Relaxed structures: R-3c IrF3(10-14) on F-43m GaAs(110)

2 cells of IrF3(10-14) on 3 of GaAs(110), with [20-2-1] along [1-1-2]; the film is strained by +0.1% and −4.4% in the plane and +1.1% along its normal. The learned potential PET-MAD placed the film on the substrate, for up to three pairs of terminations. DFT then relaxed up to 6 Å on each side of the interface, with the rest of the substrate held and the rest of the film rigid, and the same atoms of each slab alone.

The strained slab of R-3c IrF3(10-14) alone (84 F and 28 Ir atoms), relaxed in r2SCAN+rVV10:
112
Lattice="3.9949 5.6497 0 -7.9899 5.6497 0 0 0 33.6" pbc="T T F"
F 1.434 6.92 7.147
F -7.281 6.482 7.346
F -3.402 7.863 7.404
F -3.645 3.747 7.804
F -4.607 10.009 8.589
Ir -2.92 2.25 8.73
F -1.12 3.114 8.692
Ir -6.811 5.247 8.691
F -4.996 6.046 8.7
F -0.74 7.086 8.711
Ir -4.761 8.023 8.701
Ir -0.94 5.106 8.752
F -2.7 5.59 9.601
F 1.409 2.625 9.668
F 2.016 6.325 9.655
F -2.061 9.272 9.706
F -3.315 3.194 10.507
F 0.03 4.956 10.517
F -7.272 5.771 10.548
F -4.135 7.815 10.569
F -0.859 2.57 11.403
Ir 0.933 3.426 11.426
F 2.727 4.27 11.432
F -4.868 5.448 11.447
Ir 2.941 6.238 11.413
Ir -3.083 6.309 11.413
F -1.282 7.149 11.403
Ir -1.074 9.124 11.429
F -2.114 4.785 12.302
F 1.19 6.653 12.307
F -6.145 7.542 12.336
F -2.842 9.431 12.337
F -0.179 0.497 13.232
F -4.174 3.321 13.232
F 0.524 4.239 13.233
F -3.47 7.064 13.233
F -1.455 2.635 14.117
Ir -1.241 4.603 14.114
F -5.45 5.459 14.117
F -1.033 6.573 14.117
Ir -5.236 7.428 14.114
Ir 0.753 7.43 14.115
F -5.028 9.398 14.117
Ir -3.242 10.255 14.115
F 0.986 2.137 15.002
F -3.009 4.962 15.002
F 1.681 5.889 15.002
F -2.314 8.714 15.002
F -0.356 4.484 15.912
F -4.351 7.309 15.912
F 0.348 8.226 15.913
F -3.647 11.051 15.913
F -1.21 2.086 16.797
Ir 0.576 2.943 16.795
F 2.363 3.797 16.797
F -5.205 4.911 16.797
Ir -3.419 5.768 16.795
Ir 2.577 5.766 16.794
F -1.632 6.622 16.797
Ir -1.418 8.591 16.794
F -2.491 4.227 17.682
F 0.81 6.125 17.682
F -6.486 7.052 17.682
F -3.185 8.949 17.682
F 0.171 3.74 18.593
F 3.463 5.647 18.591
F -3.824 6.564 18.593
F -0.532 8.472 18.591
F -1.808 2.135 19.477
Ir -1.595 4.104 19.474
F -5.803 4.96 19.477
F -1.386 6.074 19.477
Ir -5.59 6.929 19.474
Ir 0.4 6.931 19.475
F -5.381 8.899 19.477
Ir -3.595 9.756 19.475
F 0.633 1.638 20.362
F -3.362 4.463 20.362
F 1.328 5.389 20.362
F -2.667 8.214 20.362
F -0.712 3.95 21.274
F -4.707 6.774 21.274
F -0.01 7.739 21.266
F -4.005 10.564 21.266
F -1.576 1.572 22.184
Ir 0.228 2.412 22.182
F 2.023 3.271 22.174
F -5.571 4.397 22.184
Ir -3.767 5.237 22.182
Ir 2.217 5.25 22.168
F -1.972 6.096 22.174
Ir -1.778 8.075 22.168
F -2.832 3.718 23.103
F 0.472 5.511 23.124
F -6.827 6.543 23.103
F -3.523 8.336 23.124
F 3.185 5.195 23.912
F -0.81 8.02 23.912
F -0.146 3.11 24.033
F -4.141 5.935 24.033
F -2.095 1.617 24.94
Ir -1.881 3.616 24.869
F -6.089 4.442 24.94
F -1.712 5.619 24.941
Ir -5.876 6.441 24.869
Ir 0.074 6.466 24.895
F -5.706 8.444 24.941
Ir -3.921 9.291 24.895
F 0.612 4.929 25.892
F -3.383 7.754 25.892
F -0.224 7.522 26.446
F -4.219 10.347 26.446

The interface (36 As, 84 F, 36 Ga and 28 Ir atoms), relaxed in r2SCAN+rVV10:
184
Lattice="3.9949 5.6497 0 -7.9899 5.6497 0 0 0 56" pbc="T T F"
As -0.008 1.229 6.767
As -4.003 6.878 6.767
As -0.008 6.878 6.767
Ga -2.005 2.421 7.436
Ga -6 8.071 7.436
Ga -2.005 8.071 7.436
Ga -0.001 0.015 8.921
Ga -3.996 5.665 8.921
Ga -0.001 5.665 8.921
As -5.995 4.246 9.021
As -2 4.246 9.021
As 1.995 4.246 9.021
As -0.001 1.387 10.986
Ga -1.998 2.811 11.018
As -3.996 7.037 10.986
As -0.001 7.037 10.986
Ga -5.993 8.46 11.018
Ga -1.998 8.46 11.018
Ga 0 0 13
As -5.992 4.237 13
As -1.998 4.237 13
As 1.998 4.237 13
Ga -3.995 5.65 13
Ga 0 5.65 13
As 0 1.412 14.997
Ga -1.998 2.825 14.997
Ga 1.998 2.825 14.997
As -3.995 7.062 14.997
As 0 7.062 14.997
Ga -1.998 8.475 14.997
Ga 0 0 16.995
As -5.992 4.237 16.995
As -1.998 4.237 16.995
As 1.998 4.237 16.995
Ga -3.995 5.65 16.995
Ga 0 5.65 16.995
As 0 1.412 18.992
Ga -1.998 2.825 18.992
Ga 1.998 2.825 18.992
As -3.995 7.062 18.992
As 0 7.062 18.992
Ga -1.998 8.475 18.992
Ga 0 0 20.99
As -5.992 4.237 20.99
As -1.998 4.237 20.99
As 1.998 4.237 20.99
Ga -3.995 5.65 20.99
Ga 0 5.65 20.99
As 0 1.412 22.987
Ga -1.998 2.825 22.987
Ga 1.998 2.825 22.987
As -3.995 7.062 22.987
As 0 7.062 22.987
Ga -1.998 8.475 22.987
Ga -0.017 5.599 24.918
Ga -3.991 11.241 24.892
As -5.982 4.245 25.001
As -2.052 4.25 24.982
As 2.019 4.19 25.073
Ga -4.002 5.716 25.052
As 0.02 1.54 26.681
As -0.113 7.085 26.82
Ga -2.059 2.742 26.903
Ga -2.019 8.587 27.095
As -3.924 6.956 27.215
Ga -5.91 8.437 27.179
Ga -0.091 5.381 28.504
Ga -0.267 0.349 28.701
As -1.866 3.745 29.095
As 1.984 4.366 29.131
As -6.258 4.701 29.078
Ga -3.496 5.445 29.286
F 0.361 2.004 29.626
F -3.481 8.815 29.643
F 0.402 6.694 29.864
F -2.227 6.577 30.245
Ir -5.129 5.153 31.007
Ir -0.872 2.664 31.098
F 2.92 6.324 31.056
Ir 1.141 5.41 31.23
F -4.892 7.171 31.172
Ir -3.04 7.998 31.4
F -1.219 8.835 31.377
F -0.638 4.608 31.458
F 0.73 1.977 32.248
F -3.933 9.579 32.241
F -3.273 4.998 32.291
F 0.232 6.865 32.375
F -1.843 2.763 32.868
F 1.515 4.35 32.91
F -5.898 5.377 33.047
F -2.58 7.286 33.214
F -4.59 3.273 34.022
Ir -2.796 4.133 34.006
F 3.359 6.037 33.972
Ir -6.821 6.869 34.018
F -5.025 7.729 34.021
Ir -4.827 9.709 34.021
F -0.99 4.971 34.067
Ir -0.786 6.943 34.069
F 0.231 2.768 34.915
F -3.747 5.613 34.947
F 0.978 6.545 34.917
F -3.08 9.39 34.947
F -2.415 3.281 35.835
F 2.281 4.196 35.836
F -6.41 6.106 35.835
F -1.714 7.02 35.836
F -0.861 0.947 36.721
Ir -0.651 2.917 36.719
F -4.856 3.772 36.721
F -0.439 4.886 36.721
Ir -4.646 5.741 36.719
Ir 1.349 5.739 36.718
F -4.434 7.711 36.721
Ir -2.646 8.564 36.718
F 1.111 2.555 37.605
F -2.884 5.38 37.605
F 0.422 7.286 37.605
F -3.573 10.111 37.605
F -1.537 3.033 38.516
F 1.756 4.944 38.515
F -5.532 5.858 38.516
F -2.238 7.768 38.515
F -0.262 0.898 39.401
F -4.257 3.723 39.401
Ir -2.469 4.576 39.398
F -0.685 5.434 39.401
Ir -6.464 7.401 39.398
Ir -0.475 7.404 39.399
F -4.68 8.259 39.401
Ir -4.47 10.228 39.399
F 0.599 3.298 40.285
F -3.397 6.123 40.285
F 1.288 7.042 40.285
F -2.707 9.867 40.285
F -2.062 3.781 41.195
F 2.634 4.695 41.196
F -6.057 6.606 41.195
F -1.361 7.52 41.196
F -0.508 1.446 42.081
Ir -0.298 3.416 42.079
F -4.503 4.271 42.081
F -0.086 5.385 42.081
Ir -4.293 6.241 42.079
Ir 1.702 6.238 42.078
F -4.08 8.21 42.081
Ir -2.293 9.063 42.078
F 1.464 3.055 42.965
F -2.531 5.88 42.965
F 0.775 7.785 42.965
F -3.22 10.61 42.965
F -1.184 3.55 43.874
F 2.128 5.45 43.874
F -5.179 6.375 43.874
F -1.867 8.275 43.874
F 0.102 1.428 44.786
F -3.893 4.253 44.786
Ir -2.098 5.103 44.773
F -0.303 5.952 44.784
Ir -6.093 7.928 44.773
Ir -0.099 7.926 44.775
F -4.298 8.776 44.784
Ir -4.094 10.751 44.775
F -2.372 1.926 45.744
F 0.991 3.788 45.731
F -6.367 4.751 45.744
F -3.004 6.613 45.731
F -1.72 4.331 46.584
F 3.027 5.182 46.581
F -5.715 7.156 46.584
F -0.968 8.007 46.581
Ir -0.071 3.748 47.532
Ir -4.066 6.572 47.532
Ir 1.961 6.56 47.54
Ir -2.034 9.385 47.54
F -0.199 1.76 47.573
F -4.194 4.585 47.573
F 0.133 5.762 47.613
F -3.861 8.587 47.613
F -0.99 3.644 49.192
F 2.22 5.675 49.201
F -4.985 6.469 49.192
F -1.775 8.5 49.201

The strained slab of R-3c IrF3(10-14) alone (84 F and 28 Ir atoms), relaxed in r2SCAN+rVV10:
112
Lattice="3.9949 5.6497 0 -7.9899 5.6497 0 0 0 33.6" pbc="T T F"
F 1.384 4.127 7.32
F -3.329 9.141 7.281
F -2.391 2.605 7.482
F -2.24 6.669 7.939
F 2.769 6.086 8.699
Ir -1.085 2.425 8.822
F -0.845 4.402 8.829
Ir 0.979 5.192 8.804
F -4.748 7.306 8.84
F -1.132 8.981 8.831
Ir -4.921 5.311 8.886
Ir -2.95 8.171 8.864
F -3.158 4.821 9.731
F 0.724 2.163 9.805
F 0.213 6.792 9.848
F -3.884 9.751 9.789
F -5.892 5.459 10.649
F -2.547 7.222 10.637
F -1.706 2.608 10.695
F 1.412 4.684 10.684
F -4.581 3.256 11.527
Ir -2.78 4.096 11.542
F -5.01 7.843 11.535
Ir -4.817 9.826 11.545
F -0.604 0.494 11.563
F -0.997 4.958 11.584
Ir -0.796 6.931 11.56
Ir -6.8 6.986 11.557
F -3.764 5.612 12.429
F -3.067 9.39 12.432
F 0.274 2.864 12.468
F 0.968 6.623 12.467
F -2.405 3.329 13.358
F 2.291 4.243 13.359
F -6.4 6.154 13.358
F -1.704 7.068 13.359
F -0.852 0.995 14.244
Ir -0.642 2.964 14.242
F -4.847 3.82 14.244
F -0.429 4.934 14.244
Ir -4.637 5.789 14.242
Ir 1.359 5.787 14.241
F -4.424 7.759 14.244
Ir -2.636 8.612 14.241
F 1.121 2.603 15.129
F -2.874 5.428 15.129
F 0.431 7.333 15.128
F -3.564 10.158 15.128
F -1.528 3.08 16.039
F 1.766 4.991 16.038
F -5.523 5.905 16.039
F -2.229 7.816 16.038
F -0.253 0.946 16.924
F -4.248 3.771 16.924
Ir -2.46 4.624 16.921
F -0.675 5.482 16.924
Ir -6.455 7.449 16.921
Ir -0.465 7.451 16.922
F -4.67 8.307 16.924
Ir -4.46 10.276 16.922
F 0.608 3.346 17.808
F -3.387 6.171 17.808
F 1.297 7.09 17.809
F -2.698 9.915 17.809
F -2.052 3.829 18.718
F 2.644 4.743 18.719
F -6.047 6.654 18.718
F -1.351 7.567 18.719
F -0.499 1.494 19.604
Ir -0.289 3.464 19.602
F -4.494 4.319 19.604
F -0.076 5.433 19.604
Ir -4.284 6.289 19.602
Ir 1.712 6.286 19.601
F -4.071 8.258 19.604
Ir -2.283 9.111 19.601
F 1.474 3.103 20.489
F -2.521 5.927 20.489
F 0.784 7.833 20.488
F -3.21 10.658 20.488
F -1.174 3.597 21.397
F 2.138 5.498 21.397
F -5.169 6.422 21.397
F -1.857 8.323 21.397
F 0.112 1.476 22.309
F -3.883 4.3 22.309
Ir -2.089 5.151 22.296
F -0.294 5.999 22.308
Ir -6.084 7.975 22.296
Ir -0.09 7.974 22.298
F -4.288 8.824 22.308
Ir -4.085 10.799 22.298
F -2.363 1.974 23.267
F 1 3.836 23.254
F -6.358 4.799 23.267
F -2.995 6.661 23.254
F -1.71 4.379 24.107
F 3.036 5.23 24.104
F -5.705 7.204 24.107
F -0.959 8.055 24.104
F -0.189 1.808 25.096
Ir -0.061 3.795 25.055
F -4.184 4.632 25.096
F 0.143 5.81 25.136
Ir -4.056 6.62 25.055
Ir 1.971 6.608 25.064
F -3.852 8.635 25.136
Ir -2.024 9.433 25.064
F -0.981 3.692 26.716
F 2.23 5.723 26.725
F -4.976 6.517 26.716
F -1.765 8.548 26.725

The interface (36 As, 84 F, 36 Ga and 28 Ir atoms), relaxed in r2SCAN+rVV10:
184
Lattice="3.9949 5.6497 0 -7.9899 5.6497 0 0 0 56" pbc="T T F"
As -0.008 1.229 7.028
As -4.003 6.878 7.028
As -0.008 6.878 7.028
Ga -2.005 2.421 7.697
Ga -6 8.071 7.697
Ga -2.005 8.071 7.697
Ga -0.001 0.015 9.182
Ga -3.996 5.665 9.182
Ga -0.001 5.665 9.182
As -5.995 4.246 9.282
As -2 4.246 9.282
As 1.995 4.246 9.282
As -0.001 1.387 11.248
As -3.996 7.037 11.248
As -0.001 7.037 11.248
Ga -1.998 2.811 11.279
Ga -5.993 8.46 11.279
Ga -1.998 8.46 11.279
Ga 0 0 13.261
As -5.992 4.237 13.261
As -1.998 4.237 13.261
As 1.998 4.237 13.261
Ga -3.995 5.65 13.261
Ga 0 5.65 13.261
As 0 1.412 15.258
Ga -1.998 2.825 15.258
Ga 1.998 2.825 15.258
As -3.995 7.062 15.258
As 0 7.062 15.258
Ga -1.998 8.475 15.258
Ga 0 0 17.256
As -5.992 4.237 17.256
As -1.998 4.237 17.256
As 1.998 4.237 17.256
Ga -3.995 5.65 17.256
Ga 0 5.65 17.256
As 0 1.412 19.253
Ga -1.998 2.825 19.253
Ga 1.998 2.825 19.253
As -3.995 7.062 19.253
As 0 7.062 19.253
Ga -1.998 8.475 19.253
Ga 0 0 21.251
As -5.992 4.237 21.251
As -1.998 4.237 21.251
As 1.998 4.237 21.251
Ga -3.995 5.65 21.251
Ga 0 5.65 21.251
As 0 1.412 23.248
Ga -1.998 2.825 23.248
Ga 1.998 2.825 23.248
As -3.995 7.062 23.248
As 0 7.062 23.248
Ga -1.998 8.475 23.248
Ga -4.025 5.606 25.204
Ga 0.002 5.571 25.16
As -2.051 9.885 25.234
Ga -0.009 0.061 25.284
As -2.007 4.185 25.315
As 2.018 4.239 25.266
As -0.025 7.049 27.056
As -4.154 7.091 27.13
Ga -2.059 8.346 27.121
Ga -1.987 2.713 27.343
As 0.067 1.363 27.362
Ga 1.912 2.958 27.371
Ga -4.173 5.409 28.833
Ga -0.086 5.762 29.082
As -2.08 4.275 29.267
As 2.027 4.594 29.254
As -1.888 9.32 29.299
Ga -7.498 5.668 29.502
F 0.403 7.339 30.207
F -0.232 2.853 30.299
F -3.924 6.355 30.507
F -3.752 9.564 30.979
F -1.302 5.905 31.297
Ir -1.203 7.906 31.309
Ir 0.519 1.459 31.42
F -5.708 8.004 31.391
Ir -2.979 4.843 31.464
Ir 2.452 4.345 31.557
F 2.711 6.329 31.715
F -4.778 4.105 31.77
F -2.228 3.213 32.386
F 0.713 4.932 32.411
F -6.468 5.762 32.522
F -2.868 7.898 32.469
F -0.347 7.354 33.2
F 0.249 2.586 33.341
F -3.676 5.589 33.356
F -4.556 10.097 33.457
Ir -1.449 3.018 34.226
F -1.279 4.991 34.162
Ir -5.453 5.826 34.237
Ir 0.502 5.846 34.198
F -5.238 7.798 34.204
Ir -3.441 8.663 34.241
F 2.305 6.697 34.279
F -1.653 9.508 34.275
F -3.228 3.408 35.108
F -7.218 6.164 35.139
F -2.443 7.136 35.093
F 1.401 4.308 35.153
F -0.568 2.899 36.025
F -4.563 5.723 36.025
F 0.136 6.641 36.026
F -3.859 9.466 36.026
Ir 0.364 1.358 36.909
Ir -3.631 4.183 36.909
Ir 2.365 4.18 36.908
F -1.844 5.037 36.911
F 2.573 6.15 36.911
Ir -1.63 7.005 36.908
F -5.839 7.862 36.911
F -1.422 8.975 36.911
F -2.703 2.641 37.796
F 0.597 4.539 37.795
F -6.698 5.466 37.796
F -3.398 7.364 37.795
F -0.041 2.154 38.706
F -4.036 4.979 38.706
F -0.745 6.886 38.705
F -4.739 9.711 38.705
Ir -1.807 2.518 39.588
F -1.599 4.488 39.591
Ir -5.802 5.343 39.588
Ir 0.187 5.345 39.589
F 1.974 6.199 39.591
F -5.593 7.313 39.591
Ir -3.808 8.17 39.589
F -2.021 9.024 39.591
F -3.574 2.877 40.475
F 1.115 3.804 40.476
F -7.569 5.702 40.475
F -2.88 6.629 40.476
F -0.921 2.399 41.385
F -4.916 5.224 41.385
F -0.217 6.141 41.386
F -4.212 8.966 41.386
Ir 0.011 0.858 42.269
Ir -3.984 3.683 42.269
Ir 2.012 3.681 42.268
F -2.197 4.537 42.271
F 2.22 5.651 42.271
Ir -1.983 6.506 42.268
F -6.192 7.362 42.271
F -1.775 8.476 42.271
F 0.244 4.04 43.155
F -3.751 6.864 43.155
F 0.939 7.792 43.156
F -3.056 10.616 43.156
F -0.422 1.643 44.066
F -4.417 4.468 44.066
F -1.1 6.355 44.067
F -5.095 9.18 44.067
Ir -2.179 2.006 44.975
F -1.966 3.977 44.989
Ir -6.174 4.831 44.975
Ir -0.17 4.822 44.975
F 1.618 5.681 44.982
F -5.961 6.802 44.989
Ir -4.165 7.646 44.975
F -2.377 8.505 44.982
F 0.787 3.281 45.877
F -3.208 6.106 45.877
F 0.042 8.041 45.874
F -3.953 10.866 45.874
F -1.254 1.83 46.736
F -5.249 4.655 46.736
F -0.637 5.639 46.736
F -4.632 8.464 46.736
Ir 1.55 3.023 47.705
Ir -2.444 5.848 47.705
Ir 3.549 5.85 47.704
Ir -0.446 8.675 47.704
F -2.612 3.864 47.79
F 1.737 5.027 47.805
F -6.606 6.689 47.79
F -2.258 7.852 47.805
F 0.112 3.046 48.95
F -3.884 5.871 48.95
F 0.065 7.332 48.952
F -3.93 10.157 48.952

The strained slab of R-3c IrF3(10-14) alone (84 F and 28 Ir atoms), relaxed in r2SCAN+rVV10:
112
Lattice="3.9949 5.6497 0 -7.9899 5.6497 0 0 0 32" pbc="T T F"
F 0.175 3.24 6.644
F -3.82 6.065 6.643
F 0.208 7.454 6.646
F -3.786 10.279 6.646
F -1.045 1.083 7.864
Ir 0.753 1.957 7.914
F -5.04 3.908 7.864
Ir 2.8 4.747 7.914
Ir -3.242 4.782 7.913
F -1.42 5.586 7.865
Ir -1.196 7.572 7.914
F -5.414 8.41 7.866
F -2.429 3.146 8.883
F 0.985 4.969 8.883
F -6.423 5.97 8.883
F -3.01 7.794 8.883
F 0.296 2.511 9.759
F -3.699 5.336 9.759
F -0.52 7.326 9.759
F -4.515 10.151 9.759
Ir -1.48 2.966 10.62
F -1.285 4.943 10.622
Ir -5.475 5.791 10.62
Ir 0.5 5.803 10.62
F 2.299 6.646 10.62
F -5.28 7.768 10.622
Ir -3.494 8.628 10.62
F -1.696 9.471 10.62
F -3.231 3.334 11.526
F 1.431 4.275 11.525
F -7.227 6.159 11.526
F -2.564 7.1 11.525
F -0.606 2.846 12.436
F -4.601 5.671 12.436
F 0.098 6.588 12.437
F -3.897 9.413 12.437
Ir 0.326 1.305 13.32
Ir -3.669 4.13 13.32
Ir 2.327 4.128 13.319
F -1.882 4.984 13.322
F 2.535 6.098 13.322
Ir -1.668 6.953 13.319
F -5.877 7.809 13.322
F -1.46 8.922 13.322
F -2.741 2.589 14.206
F 0.56 4.486 14.206
F -6.736 5.413 14.206
F -3.435 7.311 14.206
F -0.078 2.101 15.117
F -4.073 4.926 15.117
F -0.782 6.834 15.116
F -4.777 9.659 15.116
Ir -1.844 2.466 15.998
F -1.636 4.436 16.002
Ir -5.839 5.291 15.998
Ir 0.15 5.293 15.999
F 1.937 6.147 16.002
F -5.631 7.26 16.002
Ir -3.845 8.117 15.999
F -2.058 8.972 16.002
F -3.612 2.824 16.886
F 1.078 3.751 16.886
F -7.607 5.649 16.886
F -2.917 6.576 16.886
F -0.959 2.347 17.796
F -4.954 5.172 17.796
F -0.255 6.089 17.797
F -4.25 8.914 17.797
Ir -0.027 0.806 18.679
Ir -4.022 3.631 18.679
Ir 1.974 3.628 18.678
F -2.235 4.485 18.681
F 2.182 5.598 18.681
Ir -2.021 6.453 18.678
F -6.23 7.31 18.681
F -1.813 8.423 18.681
F 0.207 3.987 19.566
F -3.788 6.812 19.566
F 0.901 7.739 19.566
F -3.094 10.564 19.566
F -0.46 1.591 20.477
F -4.455 4.416 20.477
F -1.138 6.302 20.477
F -5.133 9.127 20.477
Ir -2.217 1.954 21.386
F -2.003 3.925 21.399
Ir -6.212 4.779 21.386
Ir -0.207 4.769 21.385
F 1.58 5.628 21.392
F -5.999 6.749 21.399
Ir -4.202 7.594 21.385
F -2.415 8.453 21.392
F 0.75 3.229 22.287
F -3.245 6.053 22.287
F 0.004 7.989 22.285
F -3.991 10.814 22.285
F -1.292 1.777 23.146
F -5.287 4.602 23.146
F -0.675 5.586 23.146
F -4.67 8.411 23.146
Ir 1.513 2.97 24.115
Ir -2.482 5.795 24.115
Ir 3.512 5.797 24.114
Ir -0.483 8.622 24.114
F -2.649 3.812 24.201
F 1.7 4.975 24.215
F -6.644 6.637 24.201
F -2.295 7.799 24.215
F 0.074 2.993 25.361
F -3.921 5.818 25.361
F 0.028 7.279 25.363
F -3.967 10.104 25.363
